Relaxed surfaces of Nb3Ni20B6 (Fm-3m)

Miller indices refer to the conventional cell with roughly a = 10.5 Å. A slab's termination, or an adsorbate's site, needn't be the most stable one. Unless it was free, the lattice is the bulk crystal's, which may come from another functional.

A (111) slab (12 B, 6 Nb and 40 Ni atoms), relaxed in RPBE:
58
Lattice="7.5533 0 0 -3.7767 6.5414 0 0 0 25.6877" pbc="T T F"
Ni -1.72 3.368 7.53
Ni 1.72 3.368 7.53
Ni 0 6.347 7.53
Ni 1.369 0.79 7.63
Ni 6.184 0.79 7.63
Ni 3.777 4.961 7.63
B 0 2.316 8.062
B -1.771 5.383 8.062
B 1.771 5.383 8.062
Nb 3.777 2.18 8.299
Ni 0 4.361 8.88
Nb 0 0 9.673
Ni 2.579 0.004 9.768
Ni 4.975 0.004 9.768
Ni 1.293 2.231 9.768
Ni 6.261 2.231 9.768
Ni 2.491 4.306 9.768
Ni 5.063 4.306 9.768
Ni 3.777 2.18 10.728
Nb 0 4.361 11.322
B 2.005 1.158 11.414
B 5.548 1.158 11.414
B 3.777 4.226 11.414
Ni 0 1.492 11.869
Ni -2.485 5.795 11.869
Ni 2.485 5.795 11.869
Ni 3.777 0.162 12.134
Ni 2.029 3.19 12.134
Ni 5.525 3.19 12.134
Ni 2.029 1.171 13.553
Ni 5.525 1.171 13.553
Ni 3.777 4.199 13.553
Ni 0 2.869 13.819
Ni -1.292 5.107 13.819
Ni 1.292 5.107 13.819
B 3.777 0.135 14.273
B 2.005 3.203 14.273
B 5.548 3.203 14.273
Nb 0 0 14.365
Ni 3.777 2.18 14.96
Ni 2.491 0.055 15.92
Ni 5.063 0.055 15.92
Ni 1.293 2.13 15.92
Ni 6.261 2.13 15.92
Ni 2.579 4.357 15.92
Ni 4.975 4.357 15.92
Nb 0 4.361 16.015
Ni 0 0 16.808
Nb 3.777 2.18 17.389
B 0 2.045 17.626
B -2.006 5.519 17.626
B 2.006 5.519 17.626
Ni -1.369 3.571 18.058
Ni 1.369 3.571 18.058
Ni 0 5.942 18.058
Ni 1.72 0.993 18.157
Ni 5.834 0.993 18.157
Ni 3.777 4.556 18.157

A (111) slab with H added as an adsorbate (12 B, 1 H, 6 Nb and 40 Ni atoms), relaxed in RPBE with the first 39 atoms held:
59
Lattice="7.5533 0 0 -3.7767 6.5414 0 0 0 25.6877" pbc="T T F"
Ni -1.72 3.368 6.28
Ni 1.72 3.368 6.28
Ni 0 6.347 6.28
Ni 1.369 0.79 6.38
Ni 6.184 0.79 6.38
Ni 3.777 4.961 6.38
B 0 2.316 6.812
B -1.771 5.383 6.812
B 1.771 5.383 6.812
Nb 3.777 2.18 7.049
Ni 0 4.361 7.63
Nb 0 0 8.423
Ni 2.579 0.004 8.518
Ni 4.975 0.004 8.518
Ni 1.293 2.231 8.518
Ni 6.261 2.231 8.518
Ni 2.491 4.306 8.518
Ni 5.063 4.306 8.518
Ni 3.777 2.18 9.478
Nb 0 4.361 10.072
B 2.005 1.158 10.164
B 5.548 1.158 10.164
B 3.777 4.226 10.164
Ni 0 1.492 10.619
Ni -2.485 5.795 10.619
Ni 2.485 5.795 10.619
Ni 3.777 0.162 10.884
Ni 2.029 3.19 10.884
Ni 5.525 3.19 10.884
Ni 2.029 1.171 12.303
Ni 5.525 1.171 12.303
Ni 3.777 4.199 12.303
Ni 0 2.869 12.569
Ni -1.292 5.107 12.569
Ni 1.292 5.107 12.569
B 3.777 0.135 13.023
B 2.005 3.203 13.023
B 5.548 3.203 13.023
Nb 0 0 13.115
Ni 3.775 2.181 13.717
Ni 2.476 0.058 14.647
Ni 5.056 0.069 14.679
Ni 1.293 2.138 14.68
Ni 6.261 2.136 14.671
Ni 2.577 4.366 14.675
Ni 4.971 4.361 14.657
Nb 0.001 4.371 14.777
Ni 0.011 0.02 15.56
Nb 3.788 2.191 16.163
B -2.01 5.517 16.345
B -0.001 2.038 16.379
B 1.972 5.524 16.37
Ni -1.377 3.575 16.81
Ni 1.353 3.58 16.824
Ni 5.852 0.998 16.939
Ni 3.766 4.572 16.898
Ni -0.019 5.978 16.853
Ni 1.714 0.995 16.951
H 3.237 0.907 17.697

A (111) slab with H added as an adsorbate (12 B, 1 H, 6 Nb and 40 Ni atoms), relaxed in RPBE with the first 39 atoms held:
59
Lattice="7.5533 0 0 -3.7767 6.5414 0 0 0 25.6877" pbc="T T F"
Ni -1.72 3.368 6.28
Ni 1.72 3.368 6.28
Ni 0 6.347 6.28
Ni 1.369 0.79 6.38
Ni 6.184 0.79 6.38
Ni 3.777 4.961 6.38
B 0 2.316 6.812
B -1.771 5.383 6.812
B 1.771 5.383 6.812
Nb 3.777 2.18 7.049
Ni 0 4.361 7.63
Nb 0 0 8.423
Ni 2.579 0.004 8.518
Ni 4.975 0.004 8.518
Ni 1.293 2.231 8.518
Ni 6.261 2.231 8.518
Ni 2.491 4.306 8.518
Ni 5.063 4.306 8.518
Ni 3.777 2.18 9.478
Nb 0 4.361 10.072
B 2.005 1.158 10.164
B 5.548 1.158 10.164
B 3.777 4.226 10.164
Ni 0 1.492 10.619
Ni -2.485 5.795 10.619
Ni 2.485 5.795 10.619
Ni 3.777 0.162 10.884
Ni 2.029 3.19 10.884
Ni 5.525 3.19 10.884
Ni 2.029 1.171 12.303
Ni 5.525 1.171 12.303
Ni 3.777 4.199 12.303
Ni 0 2.869 12.569
Ni -1.292 5.107 12.569
Ni 1.292 5.107 12.569
B 3.777 0.135 13.023
B 2.005 3.203 13.023
B 5.548 3.203 13.023
Nb 0 0 13.115
Ni 3.777 2.18 13.703
Ni 2.485 0.066 14.661
Ni 5.068 0.066 14.661
Ni 1.293 2.139 14.683
Ni 6.26 2.139 14.683
Ni 2.581 4.369 14.663
Ni 4.973 4.369 14.663
Nb 0 4.368 14.766
Ni 0 0.038 15.58
Nb 3.777 2.21 16.138
B 0 2.022 16.401
B -1.998 5.526 16.355
B 1.998 5.526 16.355
Ni -1.356 3.582 16.816
Ni 1.356 3.582 16.816
Ni 0 5.942 16.847
Ni 3.777 4.577 16.894
Ni 1.744 1.007 16.959
Ni 5.809 1.007 16.959
H 3.777 0.887 17.664

A (111) slab with CH3 added as an adsorbate (12 B, 1 C, 3 H, 6 Nb and 40 Ni atoms), relaxed in RPBE with the first 39 atoms held:
62
Lattice="7.5533 0 0 -3.7767 6.5414 0 0 0 25.6877" pbc="T T F"
Ni -1.72 3.368 6.28
Ni 1.72 3.368 6.28
Ni 0 6.347 6.28
Ni 1.369 0.79 6.38
Ni 6.184 0.79 6.38
Ni 3.777 4.961 6.38
B 0 2.316 6.812
B -1.771 5.383 6.812
B 1.771 5.383 6.812
Nb 3.777 2.18 7.049
Ni 0 4.361 7.63
Nb 0 0 8.423
Ni 2.579 0.004 8.518
Ni 4.975 0.004 8.518
Ni 1.293 2.231 8.518
Ni 6.261 2.231 8.518
Ni 2.491 4.306 8.518
Ni 5.063 4.306 8.518
Ni 3.777 2.18 9.478
Nb 0 4.361 10.072
B 2.005 1.158 10.164
B 5.548 1.158 10.164
B 3.777 4.226 10.164
Ni 0 1.492 10.619
Ni -2.485 5.795 10.619
Ni 2.485 5.795 10.619
Ni 3.777 0.162 10.884
Ni 2.029 3.19 10.884
Ni 5.525 3.19 10.884
Ni 2.029 1.171 12.303
Ni 5.525 1.171 12.303
Ni 3.777 4.199 12.303
Ni 0 2.869 12.569
Ni -1.292 5.107 12.569
Ni 1.292 5.107 12.569
B 3.777 0.135 13.023
B 2.005 3.203 13.023
B 5.548 3.203 13.023
Nb 0 0 13.115
Ni 3.778 2.177 13.737
Ni 2.488 0.05 14.679
Ni 5.056 0.054 14.683
Ni 1.297 2.128 14.652
Ni 6.269 2.114 14.652
Ni 4.966 4.337 14.686
Ni 2.575 4.351 14.659
Nb -0.013 4.353 14.781
Ni 7.526 0.015 15.539
Nb 3.776 2.176 16.215
B 0.014 2.047 16.338
B -1.979 5.482 16.352
B 2.001 5.514 16.352
Ni 1.381 3.558 16.808
Ni -0.003 5.909 16.823
Ni 1.706 0.965 16.893
Ni -1.395 3.53 16.863
Ni 3.754 4.6 16.908
Ni 5.856 0.977 16.96
C 5.11 2.167 18.444
H 4.024 2.293 18.648
H 5.615 3.087 18.826
H 5.45 1.358 19.122

A (111) slab with CH3 added as an adsorbate (12 B, 1 C, 3 H, 6 Nb and 40 Ni atoms), relaxed in RPBE with the first 39 atoms held:
62
Lattice="7.5533 0 0 -3.7767 6.5414 0 0 0 25.6877" pbc="T T F"
Ni -1.72 3.368 6.28
Ni 1.72 3.368 6.28
Ni 0 6.347 6.28
Ni 1.369 0.79 6.38
Ni 6.184 0.79 6.38
Ni 3.777 4.961 6.38
B 0 2.316 6.812
B -1.771 5.383 6.812
B 1.771 5.383 6.812
Nb 3.777 2.18 7.049
Ni 0 4.361 7.63
Nb 0 0 8.423
Ni 2.579 0.004 8.518
Ni 4.975 0.004 8.518
Ni 1.293 2.231 8.518
Ni 6.261 2.231 8.518
Ni 2.491 4.306 8.518
Ni 5.063 4.306 8.518
Ni 3.777 2.18 9.478
Nb 0 4.361 10.072
B 2.005 1.158 10.164
B 5.548 1.158 10.164
B 3.777 4.226 10.164
Ni 0 1.492 10.619
Ni -2.485 5.795 10.619
Ni 2.485 5.795 10.619
Ni 3.777 0.162 10.884
Ni 2.029 3.19 10.884
Ni 5.525 3.19 10.884
Ni 2.029 1.171 12.303
Ni 5.525 1.171 12.303
Ni 3.777 4.199 12.303
Ni 0 2.869 12.569
Ni -1.292 5.107 12.569
Ni 1.292 5.107 12.569
B 3.777 0.135 13.023
B 2.005 3.203 13.023
B 5.548 3.203 13.023
Nb 0 0 13.115
Ni 3.78 2.179 13.739
Ni 2.492 0.059 14.679
Ni 5.07 0.054 14.663
Ni 1.298 2.13 14.656
Ni 6.265 2.124 14.663
Ni 2.581 4.353 14.656
Ni 4.971 4.353 14.679
Nb -0.004 4.363 14.76
Ni 7.512 0.024 15.556
Nb 3.791 2.172 16.235
B 0.01 2.038 16.345
B 2.017 5.513 16.345
B -1.975 5.501 16.353
Ni -1.328 3.575 16.811
Ni 1.378 3.565 16.801
Ni 0.017 5.905 16.811
Ni 1.703 0.969 16.899
Ni 3.789 4.583 16.899
Ni 5.838 0.99 16.996
H 3.793 2.171 18.529
C 4.766 1.609 18.585
H 4.542 0.708 19.176
H 5.434 2.254 19.176

A (111) slab with CH3 added as an adsorbate (12 B, 1 C, 3 H, 6 Nb and 40 Ni atoms), relaxed in RPBE with the first 39 atoms held:
62
Lattice="7.5533 0 0 -3.7767 6.5414 0 0 0 25.6877" pbc="T T F"
Ni -1.72 3.368 6.28
Ni 1.72 3.368 6.28
Ni 0 6.347 6.28
Ni 1.369 0.79 6.38
Ni 6.184 0.79 6.38
Ni 3.777 4.961 6.38
B 0 2.316 6.812
B -1.771 5.383 6.812
B 1.771 5.383 6.812
Nb 3.777 2.18 7.049
Ni 0 4.361 7.63
Nb 0 0 8.423
Ni 2.579 0.004 8.518
Ni 4.975 0.004 8.518
Ni 1.293 2.231 8.518
Ni 6.261 2.231 8.518
Ni 2.491 4.306 8.518
Ni 5.063 4.306 8.518
Ni 3.777 2.18 9.478
Nb 0 4.361 10.072
B 2.005 1.158 10.164
B 5.548 1.158 10.164
B 3.777 4.226 10.164
Ni 0 1.492 10.619
Ni -2.485 5.795 10.619
Ni 2.485 5.795 10.619
Ni 3.777 0.162 10.884
Ni 2.029 3.19 10.884
Ni 5.525 3.19 10.884
Ni 2.029 1.171 12.303
Ni 5.525 1.171 12.303
Ni 3.777 4.199 12.303
Ni 0 2.869 12.569
Ni -1.292 5.107 12.569
Ni 1.292 5.107 12.569
B 3.777 0.135 13.023
B 2.005 3.203 13.023
B 5.548 3.203 13.023
Nb 0 0 13.115
Ni 3.777 2.18 13.7
Ni 2.503 0.058 14.685
Ni 5.051 0.058 14.685
Ni 1.302 2.138 14.685
Ni 6.252 2.138 14.685
Ni 2.576 4.345 14.685
Ni 4.978 4.345 14.685
Nb 0 4.361 14.72
Ni 0 0 15.551
Nb 3.777 2.18 16.116
B 0 1.997 16.345
B -2.047 5.543 16.345
B 2.047 5.543 16.345
Ni 1.726 0.996 16.916
Ni 5.828 0.996 16.916
Ni -1.293 3.614 16.859
Ni 1.293 3.614 16.859
Ni 3.777 4.549 16.916
Ni 0 5.854 16.859
C 0 4.361 18.446
H -0.894 3.845 18.871
H 0.894 3.845 18.871
H 0 5.394 18.871
